Relaxed structures from a DFT study of a free-standing 0.66 nm diameter [110] nanowire of CoAl (Pm-3m); 12 atoms per repeat

They can include metastable forms, forms that only their symmetry keeps from distorting, and reference structures, such as a clean host or a free molecule. Many lattices were held, and may come from another functional.

A wire (6 Al and 6 Co atoms), relaxed in PBEsol:
12
Lattice="3.9926 0 0 0 17.3 0 0 -8.65 14.9822" pbc="T F F"
Al 1.996 4.157 4.959
Al 0 6.124 5.132
Co 0 4.027 6.231
Co 1.996 6.091 6.329
Co 1.996 2.34 6.396
Al 1.996 4.171 7.715
Al 0 2.129 7.758
Al 0 6.177 7.77
Co 1.996 6.054 8.991
Co 1.996 2.279 9.057
Co 0 4.167 9.153
Al 1.996 4.183 10.402

A wire (6 Al and 6 Co atoms, net moment 5 μB), relaxed in PBEsol:
12
Lattice="3.9926 0 0 0 17.3 0 0 -8.65 14.9822" pbc="T F F"
Al 1.996 4.152 5.017
Al 0 6.12 5.104
Co 0 4.035 6.287
Co 1.996 6.138 6.318
Co 1.996 2.282 6.523
Al 0 1.992 7.737
Al 1.996 4.266 7.7
Al 0 6.204 7.781
Co 1.996 2.297 8.92
Co 1.996 6.121 9.018
Co 0 4.1 9.112
Al 1.996 4.194 10.378
